Relaxed point defects in Ba2ZnP2O8 (C2/m)

Each is one defect in a periodic cell, named by the atoms that it adds and removes. Nearby atoms may have rearranged, and its site needn't be the most stable one. Unless it was free, the lattice is the bulk crystal's, which may come from another functional.

One interstitial P atom (Ba10O40P11Zn5, charge +3), loosely relaxed in r2SCAN:
66
Lattice="6.1014 -7.7981 0.0108 -7.9398 -2.5993 6.616 -4.2629 -7.7981 -6.6377" pbc="T T T"
Zn 1.656 -15.552 -6.512
O -2.982 -8.963 -6.287
P -3.08 -10.293 -5.436
O 2.387 -13.946 -5.239
Ba -0.848 -12.94 -4.829
O -4.362 -10.313 -4.629
O -1.842 -10.324 -4.528
O 2.066 -11.699 -4.141
P 2.03 -10.419 -3.137
O 3.585 -10.35 -2.648
O -2.412 -12.988 -2.435
O -8.509 -10.419 -2.391
O 0.078 -13.123 -2.298
O -2.41 -7.892 -2.328
O 0.067 -7.779 -2.177
Ba -3.385 -10.439 -2.063
Ba -3.361 -15.545 -2.044
O -6.029 -10.16 -2.014
Ba 2.625 -7.466 -1.796
Ba -3.491 -5.577 -1.797
P -1.199 -13.024 -1.486
P -1.31 -2.572 -1.483
P -7.382 -10.323 -1.351
P -1.21 -7.856 -1.354
O -1.532 -3.88 -0.73
O -1.261 -11.738 -0.615
O 4.499 -9.162 -0.594
O -1.378 -14.227 -0.518
O -1.317 -9.106 -0.455
O -7.415 -14.324 -0.404
O -7.46 -11.585 -0.435
O -7.708 -9.1 -0.432
O -1.375 -6.602 -0.437
Zn -6.063 -12.939 -0.162
Zn 0.182 -10.446 -0.202
Zn -0.056 -5.174 -0.078
Zn -6.276 -7.868 0.142
O 1.264 -3.717 0.237
O -4.63 -14.349 0.311
O -4.661 -11.541 0.299
O 1.478 -9.038 0.314
O -4.648 -4.168 0.312
O -4.693 -6.725 0.434
O 1.377 -6.499 0.415
P 1.313 -7.813 1.272
P -4.739 -5.384 1.282
O -5.786 -9.477 1.425
P -4.822 -15.235 1.537
P -4.946 -10.724 1.556
Ba -2.409 -12.903 1.677
Ba -8.785 -10.35 1.88
Ba -2.557 -7.917 1.947
Ba -2.71 -2.641 1.89
O 0.028 -7.888 2.066
O -6.012 -5.354 2.103
O 2.536 -7.79 2.199
O -3.497 -5.353 2.176
O -5.946 -11.751 2.442
O -3.704 -10.516 2.384
O -9.668 -7.58 2.352
O -4.219 -7.696 4.307
O -8.006 -5.09 4.314
O -1.722 -7.827 4.554
Ba -5.273 -5.149 4.667
P -3.039 -7.752 5.287
O -3.267 -9.021 6.178

O in place of one Ba atom (Ba9O41P10Zn5, charge -2), loosely relaxed in r2SCAN:
65
Lattice="6.1014 -7.7981 0.0108 -7.9398 -2.5993 6.616 -4.2629 -7.7981 -6.6377" pbc="T T T"
O -2.873 -9.159 -6.293
P -2.982 -10.412 -5.396
Ba -0.827 -12.954 -4.734
O -4.314 -10.459 -4.652
O 1.769 -13.097 -4.498
O -1.849 -10.507 -4.385
O -8.506 -10.262 -2.49
O -2.508 -13.001 -2.314
O 3.596 -10.322 -2.291
O -6.003 -9.89 -2.343
O -0.011 -13.086 -2.117
Ba -3.388 -10.313 -2.078
O -2.577 -7.737 -2.093
Ba -3.447 -5.189 -1.958
O -0.013 -7.673 -1.936
Ba -3.496 -15.602 -1.808
Ba 2.569 -7.769 -1.771
P -7.265 -10.269 -1.56
P -1.288 -2.536 -1.368
P -1.315 -13.002 -1.349
P -1.327 -7.73 -1.216
O -7.16 -11.71 -1.047
O -1.4 -11.718 -0.483
O -7.504 -9.198 -0.471
O -1.411 -3.815 -0.493
O -7.624 -14.336 -0.383
O -1.487 -14.221 -0.388
O 4.691 -9.096 -0.42
O -1.444 -9.013 -0.309
O -1.479 -6.492 -0.254
Zn -12.16 -10.355 0.014
Zn -0.045 -10.365 0.019
Zn -6.223 -7.82 0.019
Zn -0.028 -5.169 -0.003
Zn -6.243 -12.917 0.228
O -4.442 -11.505 0.217
O 1.409 -3.853 0.284
O -4.719 -16.766 0.359
O -4.78 -6.465 0.398
O -4.733 -3.946 0.354
O -4.804 -14.28 0.476
O 1.378 -9.04 0.484
O 1.353 -6.528 0.514
O -4.948 -9.105 0.824
P -4.859 -15.583 1.348
P -4.625 -10.501 1.334
P -4.854 -5.19 1.282
P 1.262 -7.79 1.414
O -6.848 -11.903 1.788
Ba -2.651 -2.564 1.803
Ba -2.675 -13.07 1.893
Ba -2.679 -7.75 1.947
O -6.129 -5.149 2.105
O -0.024 -7.825 2.216
O -3.632 -5.183 2.216
O -5.731 -11.093 2.326
O -3.431 -10.395 2.276
O 2.489 -7.784 2.328
O -9.797 -7.7 2.319
O -4.38 -7.777 4.34
O -1.889 -7.705 4.528
O -7.936 -5.114 4.453
Ba -5.232 -5.07 4.737
P -3.186 -7.755 5.32
O -3.27 -9.043 6.191

O in place of one Ba atom (Ba9O41P10Zn5, charge -1, atomic moments summing to 0.8 μB), loosely relaxed in r2SCAN:
65
Lattice="6.1014 -7.7981 0.0108 -7.9398 -2.5993 6.616 -4.2629 -7.7981 -6.6377" pbc="T T T"
O -2.871 -9.157 -6.33
P -2.968 -10.395 -5.412
Ba -0.837 -12.967 -4.734
O -4.293 -10.425 -4.655
O 1.776 -12.966 -4.513
O -1.822 -10.491 -4.415
O -8.488 -10.341 -2.407
O -2.509 -12.982 -2.325
O 3.578 -10.308 -2.309
O -5.968 -10.203 -2.277
O -0.006 -13.061 -2.112
Ba -3.35 -10.323 -2.122
O -2.585 -7.748 -2.082
Ba -3.433 -5.185 -1.953
O -0.014 -7.804 -1.943
Ba -3.464 -15.627 -1.82
Ba 2.567 -7.773 -1.76
P -7.258 -10.328 -1.474
P -1.318 -12.974 -1.359
P -1.303 -2.528 -1.381
P -1.327 -7.757 -1.215
O -7.295 -11.662 -0.7
O -1.411 -11.688 -0.492
O -7.401 -9.11 -0.534
O -1.416 -3.811 -0.512
O -7.6 -14.35 -0.417
O -1.493 -14.187 -0.393
O 4.669 -9.097 -0.424
O -1.48 -9.007 -0.263
O -1.427 -6.492 -0.289
Zn -12.169 -10.366 0.011
Zn -0.04 -10.341 0.01
Zn -6.171 -7.705 -0.033
Zn -0.01 -5.157 -0.007
Zn -6.159 -13.027 0.051
O -4.531 -11.535 0.251
O 1.416 -3.849 0.28
O -4.751 -16.761 0.376
O -4.73 -14.274 0.43
O -4.722 -6.433 0.378
O -4.729 -3.92 0.373
O 1.386 -9.037 0.494
O 1.376 -6.535 0.515
O -4.874 -9.052 0.747
P -4.844 -15.561 1.34
P -4.692 -10.446 1.268
P -4.831 -5.171 1.286
P 1.271 -7.79 1.425
Ba -2.635 -2.575 1.834
Ba -2.637 -13.065 1.896
O -6.616 -12.051 1.998
Ba -2.651 -7.706 1.955
O -6.178 -10.79 2.077
O -6.115 -5.18 2.096
O -0.018 -7.818 2.224
O -3.609 -5.171 2.22
O 2.494 -7.795 2.35
O -9.783 -7.681 2.307
O -3.701 -10.481 2.401
O -4.375 -7.806 4.325
O -7.95 -5.093 4.44
O -1.876 -7.759 4.529
Ba -5.261 -5.101 4.722
P -3.183 -7.792 5.305
O -3.289 -9.055 6.204

O in place of one Zn atom (Ba10O41P10Zn4, charge -2), loosely relaxed in r2SCAN:
65
Lattice="6.1014 -7.7981 0.0108 -7.9398 -2.5993 6.616 -4.2629 -7.7981 -6.6377" pbc="T T T"
O -2.508 -9.378 -6.013
P -2.758 -10.646 -5.221
Ba -0.653 -13.284 -4.814
O 1.922 -13.019 -4.493
O -4.082 -10.776 -4.463
O -1.604 -10.781 -4.192
O 3.553 -10.487 -2.441
O -8.519 -10.348 -2.322
O -2.504 -7.813 -2.285
O -2.536 -13.112 -2.224
O -0.015 -13.25 -2.114
O -6.013 -10.325 -2.15
O -0.009 -7.791 -2.136
Ba -3.575 -15.658 -1.858
Ba -3.383 -10.466 -1.941
Ba 2.607 -7.618 -1.945
Ba -3.474 -5.245 -1.941
P -1.391 -2.615 -1.457
P -7.315 -10.332 -1.373
P -1.302 -13.091 -1.325
P -1.296 -7.798 -1.333
O 4.232 -9.164 -0.583
O -7.574 -14.199 -0.476
O -1.341 -11.746 -0.53
O -7.451 -9.073 -0.475
O -1.374 -3.847 -0.528
O -7.424 -11.566 -0.442
O -1.403 -9.051 -0.423
O -1.416 -6.531 -0.433
O -1.446 -14.231 -0.278
Zn -6.097 -12.985 -0.018
Zn 0.025 -10.427 -0.038
Zn -6.087 -7.761 0.004
Zn 0.02 -5.182 0.045
O -4.614 -3.958 0.278
O -4.671 -11.599 0.406
O -4.641 -9.098 0.363
O -10.531 -8.926 0.427
O 1.568 -4.031 0.374
O -4.669 -14.24 0.491
O 1.359 -9.122 0.486
O 1.323 -6.638 0.462
O -4.731 -6.436 0.504
O -0.923 -1.059 0.512
P -4.802 -10.332 1.292
P -4.775 -5.104 1.316
P -4.701 -15.553 1.358
P 1.209 -7.874 1.392
Ba -8.807 -10.409 1.838
Ba -2.634 -12.913 1.872
Ba -2.685 -7.719 1.906
Ba -2.497 -2.533 1.885
O -6.115 -10.289 2.052
O -6.069 -4.951 2.098
O -0.101 -7.882 2.155
O -3.555 -5.108 2.238
O -3.622 -10.33 2.282
O 2.384 -7.859 2.374
O -9.641 -7.667 2.377
O -4.398 -7.514 4.159
O -1.914 -7.628 4.461
O -8.008 -5.005 4.473
Ba -5.368 -5.003 4.8
P -3.249 -7.638 5.203
O -3.513 -8.878 6.027

O in place of one Zn atom (Ba10O41P10Zn4, charge -4), relaxed in r2SCAN:
65
Lattice="6.1014 -7.7981 0.0108 -7.9398 -2.5993 6.616 -4.2629 -7.7981 -6.6377" pbc="T T T"
O -2.63 -9.297 -6.133
P -2.901 -10.472 -5.214
Ba -0.722 -13.067 -4.741
O 1.902 -12.822 -4.461
O -4.22 -10.422 -4.446
O -1.753 -10.551 -4.169
O -2.522 -13.104 -2.264
O 3.589 -10.472 -2.276
O -8.504 -10.328 -2.336
O -2.513 -7.754 -2.303
O -0.011 -13.182 -2.122
O -6.017 -10.241 -2.125
O -0.019 -7.773 -2.128
Ba -3.461 -5.174 -1.871
Ba -3.575 -15.676 -1.815
Ba -3.379 -10.428 -1.842
Ba 2.647 -7.832 -1.753
P -7.323 -10.322 -1.352
P -1.303 -13.067 -1.323
P -1.308 -7.802 -1.326
P -1.371 -2.621 -1.24
O -1.383 -11.774 -0.503
O -7.426 -11.618 -0.516
O -1.464 -9.059 -0.462
O -7.623 -14.216 -0.361
O -7.499 -9.114 -0.403
O -1.404 -6.559 -0.4
O -1.463 -3.927 -0.366
O -1.424 -14.272 -0.342
O 4.469 -9.24 -0.313
Zn -6.106 -13.008 0.035
Zn -6.09 -7.709 0.103
Zn -0.023 -5.234 0.08
O -4.481 -6.519 0.343
O -4.726 -11.579 0.429
O 1.463 -6.568 0.409
O -4.607 -14.181 0.495
O -10.634 -8.869 0.486
O -4.72 -4.04 0.532
O -4.838 -9.116 0.614
O 1.297 -9.044 0.601
O 1.408 -3.974 0.556
Zn -0.18 -10.475 0.725
P -4.706 -15.458 1.4
P -5.026 -10.428 1.423
P 1.293 -7.735 1.422
P -4.678 -5.353 1.361
Ba -8.941 -10.361 1.884
Ba -2.632 -2.578 1.888
Ba -2.464 -12.659 2.031
Ba -2.494 -8.195 2.039
O -6.384 -10.56 2.067
O -5.968 -5.626 2.127
O 0.035 -7.481 2.23
O -1.153 -10.441 2.296
O -3.482 -5.262 2.312
O 2.514 -7.772 2.356
O -9.657 -7.642 2.418
O -3.973 -10.436 2.523
O -4.402 -7.615 4.308
O -1.918 -7.631 4.626
O -7.976 -5.22 4.644
Ba -5.37 -5.04 4.737
P -3.263 -7.689 5.347
O -3.478 -8.912 6.216

O in place of one Zn atom (Ba10O41P10Zn4, charge -1, atomic moments summing to 0.9 μB), loosely relaxed in r2SCAN:
65
Lattice="6.1014 -7.7981 0.0108 -7.9398 -2.5993 6.616 -4.2629 -7.7981 -6.6377" pbc="T T T"
O -2.533 -9.326 -6.093
P -2.823 -10.559 -5.25
Ba -0.7 -13.196 -4.808
O 1.888 -13.005 -4.5
O -4.163 -10.557 -4.503
O -1.689 -10.698 -4.213
O -2.533 -13.091 -2.252
O -8.507 -10.37 -2.335
O 3.525 -10.396 -2.337
O -2.509 -7.805 -2.274
O -0.017 -13.204 -2.14
O -6.023 -10.36 -2.141
O -0.012 -7.754 -2.137
Ba 2.6 -7.596 -1.959
Ba -3.4 -10.441 -1.923
Ba -3.503 -5.257 -1.948
Ba -3.556 -15.662 -1.843
P -1.36 -2.674 -1.457
P -7.322 -10.353 -1.356
P -1.302 -13.074 -1.344
P -1.296 -7.785 -1.332
O 4.45 -9.082 -0.566
O -7.573 -14.238 -0.465
O -1.343 -11.743 -0.526
O -7.458 -9.09 -0.469
O -7.451 -11.592 -0.436
O -1.383 -9.039 -0.423
O -1.423 -6.519 -0.422
O -1.424 -3.816 -0.448
O -1.435 -14.238 -0.321
Zn -6.112 -12.994 -0.001
Zn 0.032 -10.41 -0.049
Zn -6.086 -7.767 -0.002
Zn 0.004 -5.222 0.036
O -4.63 -3.949 0.323
O -4.688 -11.599 0.404
O -4.646 -9.097 0.376
O 1.434 -9.113 0.411
O -10.561 -8.932 0.44
O 1.462 -3.993 0.416
O -0.708 -1.088 0.406
O -4.68 -14.243 0.485
O 1.356 -6.625 0.456
O -4.713 -6.437 0.481
P -4.813 -10.338 1.297
P -4.791 -5.132 1.321
P -4.727 -15.548 1.361
P 1.267 -7.886 1.355
Ba -2.644 -12.922 1.828
Ba -8.817 -10.379 1.839
Ba -2.665 -7.759 1.916
Ba -2.603 -2.607 1.967
O -6.125 -10.296 2.059
O -0.035 -7.934 2.129
O -6.082 -5.014 2.11
O -3.632 -10.348 2.287
O 2.459 -7.884 2.32
O -3.575 -5.121 2.26
O -9.682 -7.645 2.397
O -4.379 -7.579 4.19
O -1.902 -7.677 4.485
O -7.99 -5.137 4.459
Ba -5.324 -5.07 4.785
P -3.23 -7.693 5.236
O -3.48 -8.93 6.077

O in place of one Zn atom (Ba10O41P10Zn4, charge -3, atomic moments summing to 0.8 μB), loosely relaxed in r2SCAN:
65
Lattice="6.1014 -7.7981 0.0108 -7.9398 -2.5993 6.616 -4.2629 -7.7981 -6.6377" pbc="T T T"
O -2.609 -9.292 -6.108
P -2.886 -10.483 -5.213
Ba -0.723 -13.097 -4.733
O -4.216 -10.448 -4.463
O 1.902 -12.937 -4.436
O -1.746 -10.579 -4.161
O 3.591 -10.476 -2.311
O -8.538 -10.355 -2.311
O -2.503 -7.773 -2.288
O -2.542 -13.094 -2.228
O -0.031 -13.132 -2.074
O -6.043 -10.285 -2.138
O -0.008 -7.813 -2.093
Ba -3.413 -10.427 -1.872
Ba -3.472 -5.188 -1.853
Ba -3.564 -15.661 -1.8
Ba 2.684 -7.809 -1.781
P -1.329 -13.053 -1.286
P -7.339 -10.342 -1.349
P -1.307 -7.812 -1.309
P -1.374 -2.618 -1.265
O -7.431 -11.613 -0.47
O -7.599 -14.23 -0.37
O -1.443 -11.77 -0.437
O -7.488 -9.115 -0.413
O -1.487 -9.06 -0.42
O -1.408 -6.564 -0.387
O -1.458 -3.928 -0.398
O -1.441 -14.265 -0.309
O 4.452 -9.242 -0.338
Zn -6.098 -13.009 0.038
Zn -0.005 -5.217 0.04
Zn -6.102 -7.738 0.073
O -4.697 -11.596 0.416
O 1.436 -6.582 0.412
O -4.577 -6.475 0.398
O -4.642 -14.219 0.545
Zn -0.22 -10.426 0.522
O -4.774 -9.108 0.544
O -10.592 -8.91 0.487
O -4.772 -3.983 0.541
O 1.434 -3.971 0.53
O 1.269 -9.061 0.613
P -4.714 -15.525 1.418
P -4.904 -10.406 1.388
P 1.262 -7.746 1.426
P -4.753 -5.279 1.388
Ba -8.865 -10.394 1.89
Ba -2.62 -2.559 1.878
Ba -2.558 -12.872 2.022
Ba -2.586 -7.908 2.005
O -6.221 -10.494 2.129
O -0.003 -7.523 2.233
O -6.028 -5.492 2.188
O -1.072 -10.398 2.281
O -3.527 -5.22 2.308
O -3.75 -10.404 2.399
O 2.48 -7.781 2.365
O -9.657 -7.673 2.435
O -4.378 -7.62 4.289
O -1.903 -7.649 4.605
O -7.981 -5.201 4.616
Ba -5.368 -5.076 4.806
P -3.242 -7.702 5.34
O -3.469 -8.922 6.205

O in place of one P atom (Ba10O41P9Zn5, charge +1), loosely relaxed in r2SCAN:
65
Lattice="6.1014 -7.7981 0.0108 -7.9398 -2.5993 6.616 -4.2629 -7.7981 -6.6377" pbc="T T T"
O -2.855 -9.139 -6.218
P -2.972 -10.373 -5.275
Ba -0.806 -12.993 -4.722
O 1.816 -13.086 -4.52
O -4.275 -10.374 -4.502
O -1.773 -10.36 -4.318
O -2.517 -12.949 -2.253
O -8.612 -10.381 -2.299
O -2.398 -7.842 -2.278
O 3.609 -10.473 -2.237
O -0.017 -12.902 -2.107
O -6.109 -10.378 -2.125
O -0.105 -8.019 -2.122
Ba -3.466 -15.564 -1.928
Ba -3.517 -10.447 -1.89
Ba 2.707 -7.822 -1.861
Ba -3.51 -5.191 -1.94
O -1.27 -7.891 -1.427
P -1.304 -12.942 -1.31
P -7.409 -10.38 -1.345
P -1.29 -2.689 -1.297
O -1.339 -6.241 -0.608
O -1.473 -9.048 -0.474
O -7.522 -14.365 -0.422
O -1.408 -14.199 -0.404
O -1.432 -11.676 -0.383
O -7.525 -11.638 -0.432
O 4.737 -9.206 -0.412
O -7.525 -9.125 -0.427
O -1.467 -3.897 -0.284
Zn -6.133 -12.999 0.007
Zn 0.045 -10.418 -0.039
Zn -6.129 -7.791 0.028
Zn 0.087 -5.143 0.02
O -4.724 -14.344 0.432
O -10.772 -9.052 0.355
O 1.38 -9.055 0.403
O 1.437 -6.554 0.367
O -4.706 -6.457 0.408
O -4.674 -3.954 0.399
O -4.736 -11.656 0.464
O -4.733 -9.149 0.472
O 1.436 -3.843 0.463
P -4.825 -15.622 1.311
P 1.266 -7.786 1.305
P -4.826 -5.199 1.322
P -4.847 -10.406 1.383
Ba -8.754 -10.386 1.807
Ba -2.665 -13.024 1.922
Ba -2.682 -7.771 1.894
Ba -2.674 -2.592 1.932
O -0.051 -7.744 2.052
O -6.127 -5.179 2.1
O -6.139 -10.409 2.191
O -3.63 -10.409 2.326
O -9.728 -7.829 2.263
O 2.449 -7.795 2.284
O -3.629 -5.208 2.288
O -4.338 -7.81 4.335
O -1.834 -7.77 4.482
O -7.937 -5.417 4.549
Ba -5.291 -5.208 4.709
P -3.124 -7.803 5.278
O -3.225 -9.086 6.166
Zn -7.918 -2.597 6.595

O in place of one P atom (Ba10O41P9Zn5, charge -1), loosely relaxed in r2SCAN:
65
Lattice="6.1014 -7.7981 0.0108 -7.9398 -2.5993 6.616 -4.2629 -7.7981 -6.6377" pbc="T T T"
O -2.855 -9.154 -6.24
P -2.98 -10.377 -5.278
Ba -0.788 -13.006 -4.751
O 1.87 -12.981 -4.502
O -4.246 -10.297 -4.453
O -1.741 -10.381 -4.364
O -2.454 -13.098 -2.402
O -8.546 -10.432 -2.356
O -2.351 -7.741 -2.379
O 3.603 -10.33 -2.342
O 0.045 -13.131 -2.163
O -0.115 -7.586 -2.235
O -6.037 -10.424 -2.124
Ba -3.453 -15.657 -1.963
Ba 2.624 -7.754 -1.873
Ba -3.295 -10.379 -1.776
Ba -3.383 -5.162 -1.837
O -1.247 -7.731 -1.509
P -1.275 -13.133 -1.408
P -7.356 -10.434 -1.379
P -1.301 -2.504 -1.385
O -1.432 -14.413 -0.531
O -7.501 -14.323 -0.453
O -1.424 -11.95 -0.452
O -7.505 -11.693 -0.475
O 4.69 -9.01 -0.513
O -7.515 -9.205 -0.446
O -1.435 -3.681 -0.406
O -1.576 -6.211 -0.16
Zn -6.084 -13.004 -0.039
O -1.624 -9.442 0.02
Zn -6.111 -7.82 0.001
Zn -0.039 -5.193 0.096
Zn -0.073 -10.414 0.169
O -4.675 -14.348 0.371
O -10.787 -9.052 0.385
O 1.469 -9.041 0.366
O 1.469 -6.538 0.403
O -4.714 -6.443 0.402
O -4.728 -11.65 0.457
O -4.756 -9.147 0.476
O -4.761 -3.935 0.471
O 1.351 -3.86 0.481
P -4.788 -15.586 1.307
P 1.361 -7.806 1.298
P -4.844 -5.22 1.349
P -4.867 -10.403 1.383
Ba -8.775 -10.396 1.766
Ba -2.551 -7.813 1.768
Ba -2.649 -12.955 1.852
Ba -2.627 -2.618 1.88
O -6.183 -10.422 2.148
O 0.088 -7.809 2.121
O -6.147 -5.28 2.132
O -9.668 -7.787 2.225
O 2.583 -7.819 2.241
O -3.654 -5.198 2.316
O -3.697 -10.411 2.367
O -4.349 -7.784 4.343
O -7.94 -5.14 4.448
O -1.835 -7.783 4.474
Ba -5.305 -5.219 4.712
P -3.125 -7.781 5.269
O -3.232 -9.015 6.207
Zn -1.825 -10.375 6.602

O in place of one P atom (Ba10O41P9Zn5, charge -2, atomic moments summing to 0.9 μB), loosely relaxed in r2SCAN:
65
Lattice="6.1014 -7.7981 0.0108 -7.9398 -2.5993 6.616 -4.2629 -7.7981 -6.6377" pbc="T T T"
O -2.89 -9.163 -6.241
P -2.978 -10.397 -5.283
Ba -0.762 -13.026 -4.745
O 1.898 -12.915 -4.487
O -1.722 -10.394 -4.395
O -4.232 -10.333 -4.442
O -2.391 -13.182 -2.465
O -2.44 -7.763 -2.534
O -8.538 -10.439 -2.386
O 3.604 -10.271 -2.412
O -0.145 -7.557 -2.341
O 0.112 -13.311 -2.191
O -6.022 -10.445 -2.15
Ba -3.44 -15.675 -1.943
Ba 2.534 -7.737 -1.891
Ba -3.207 -10.323 -1.726
Ba -3.243 -5.238 -1.743
O -1.314 -7.748 -1.638
P -1.217 -13.206 -1.461
P -1.293 -2.413 -1.468
P -7.344 -10.442 -1.414
O -1.331 -11.966 -0.588
O 4.653 -8.951 -0.55
O -1.442 -14.423 -0.508
O -7.511 -11.698 -0.508
O -7.503 -9.212 -0.485
O -1.35 -3.615 -0.533
O -7.52 -14.302 -0.435
Zn -6.093 -12.985 -0.037
Zn -6.108 -7.818 0.002
Zn -0.089 -10.414 0.245
O -1.7 -9.572 0.24
O -1.677 -6.066 0.198
Zn -0.071 -5.224 0.238
O -4.677 -14.323 0.339
O 1.487 -9.068 0.359
O -10.812 -9.031 0.397
O 1.491 -6.564 0.444
O -4.719 -6.455 0.45
O -4.735 -11.629 0.453
O -4.762 -9.137 0.477
O -4.755 -3.952 0.502
O 1.353 -3.88 0.475
P -4.778 -15.543 1.303
P 1.41 -7.849 1.318
P -4.897 -10.387 1.386
P -4.866 -5.23 1.386
Ba -8.801 -10.388 1.732
Ba -2.647 -12.867 1.778
Ba -2.529 -7.821 1.814
Ba -2.587 -2.707 1.828
O -6.235 -10.408 2.106
O -6.192 -5.288 2.128
O 0.159 -7.871 2.173
O 2.659 -7.881 2.224
O -9.629 -7.741 2.178
O -3.772 -10.405 2.412
O -3.729 -5.194 2.408
O -4.363 -7.778 4.372
O -7.937 -4.941 4.355
O -1.843 -7.792 4.528
Ba -5.336 -5.222 4.713
P -3.145 -7.769 5.302
O -3.262 -8.989 6.253
Zn -1.852 -10.352 6.603

Ba in place of one O atom (Ba11O39P10Zn5, charge +2), loosely relaxed in r2SCAN:
65
Lattice="6.1014 -7.7981 0.0108 -7.9398 -2.5993 6.616 -4.2629 -7.7981 -6.6377" pbc="T T T"
Zn -4.124 -7.499 -6.283
O -2.801 -9.019 -6.154
P -2.942 -10.31 -5.279
Ba -0.872 -12.962 -4.638
O -4.246 -10.329 -4.503
O 1.747 -12.797 -4.413
O -1.751 -10.355 -4.306
O 3.715 -10.323 -2.3
O -2.459 -12.933 -2.219
O -8.735 -10.417 -2.156
O -2.481 -7.748 -2.235
O 0.042 -12.898 -2.05
O -6.195 -10.349 -2.146
O 0.027 -7.649 -2.019
Ba -3.463 -10.345 -1.89
Ba -3.431 -5.132 -1.887
Ba -3.318 -15.444 -1.834
Ba 2.642 -7.813 -1.782
P -1.174 -2.493 -1.36
P -1.247 -12.929 -1.263
P -7.441 -10.408 -1.287
P -1.292 -7.717 -1.267
O -7.343 -14.36 -0.606
O 4.878 -9.012 -0.482
O -1.3 -3.749 -0.452
O -1.359 -14.225 -0.391
O -7.47 -11.676 -0.389
O -7.542 -9.153 -0.358
O -1.379 -8.994 -0.378
O -1.399 -11.707 -0.318
O -1.466 -6.477 -0.333
O 4.567 -6.421 -0.243
Zn 0.033 -10.352 -0.099
Zn -6.028 -13.042 0.022
Zn -6.089 -7.852 0.027
Zn -0.015 -5.127 0.067
O -4.74 -14.585 0.318
O 1.444 -9.021 0.431
O -4.67 -3.906 0.4
O 1.443 -3.757 0.421
O -4.613 -11.731 0.465
O -4.646 -9.193 0.458
O -4.824 -6.423 0.574
O 1.219 -6.515 0.689
P -5.019 -15.806 1.305
P -4.689 -10.46 1.369
P 1.23 -7.863 1.448
P -4.859 -5.095 1.379
Ba -2.767 -13.323 1.838
Ba -2.731 -7.647 1.852
Ba -2.571 -2.548 1.862
Ba -8.601 -10.479 2.009
O -5.934 -10.47 2.229
O -3.401 -10.45 2.235
O -9.824 -8.096 2.152
O -0.057 -8.125 2.244
O -6.148 -4.928 2.188
O -3.656 -5.12 2.339
O 2.43 -7.834 2.405
Ba -0.973 -10.493 3.4
O -4.233 -7.901 4.293
O -7.833 -5.112 4.408
O -1.768 -8.24 4.587
Ba -5.142 -5.385 4.839
P -3.085 -7.931 5.317

Ba in place of one O atom (Ba11O39P10Zn5, charge +4), loosely relaxed in r2SCAN:
65
Lattice="6.1014 -7.7981 0.0108 -7.9398 -2.5993 6.616 -4.2629 -7.7981 -6.6377" pbc="T T T"
P -3.058 -9.964 -5.165
Ba -0.812 -12.44 -4.764
O -4.284 -9.445 -4.387
O 1.725 -13.547 -4.324
O -1.856 -9.996 -4.194
Ba -5.727 -7.703 -3.101
O -2.407 -13.208 -2.452
O -8.482 -10.389 -2.419
O 3.652 -10.431 -2.275
O -5.999 -10.334 -2.256
O 0.13 -8.005 -2.272
O 0.043 -12.891 -2.112
Ba -3.395 -10.671 -1.915
Ba -3.529 -15.73 -1.81
Ba -3.337 -5.109 -1.804
P -1.288 -13.165 -1.403
P -7.3 -10.427 -1.443
P -1.241 -2.634 -1.329
P -0.358 -8.073 -0.87
O -7.356 -6.709 -0.667
O -7.402 -11.696 -0.577
O -1.228 -9.294 -0.513
O -7.401 -9.201 -0.498
O -7.602 -14.32 -0.413
O -1.626 -12.047 -0.384
O 4.736 -9.202 -0.392
O -1.015 -6.793 -0.356
O -1.418 -3.924 -0.433
Zn -6.104 -13.036 0.004
Zn -0.2 -10.831 -0.002
O 1 -8.426 0.012
Zn 0.032 -5.063 0.123
O -4.44 -9.19 0.199
Zn -6.004 -7.958 0.19
O -4.657 -11.7 0.347
O -10.688 -11.639 0.261
O -4.658 -6.473 0.303
O -10.778 -9.021 0.394
O -4.731 -3.936 0.451
O 1.547 -6.145 0.717
O -4.997 -14.37 0.882
O 1.017 -3.606 0.986
P -4.657 -10.394 1.185
P 1.321 -7.524 1.34
P -4.837 -5.287 1.294
P -4.939 -15.778 1.511
Ba -8.552 -10.301 1.773
Ba -2.593 -2.857 1.809
O -5.953 -10.156 1.946
O 2.611 -8.034 1.948
Ba -2.574 -7.813 1.943
Ba -2.722 -13.144 1.961
O -6.152 -5.348 2.025
O -3.474 -10.448 2.163
O 0.123 -7.654 2.227
O -3.629 -5.275 2.233
O -9.849 -7.984 2.479
O -4.282 -7.763 4.265
Ba -5.058 -10.364 4.516
O -1.798 -7.6 4.544
O -7.883 -5.295 4.523
Ba -5.267 -5.163 4.653
P -3.122 -7.737 5.274
O -3.205 -9.034 6.127
Zn -1.832 -10.367 6.547
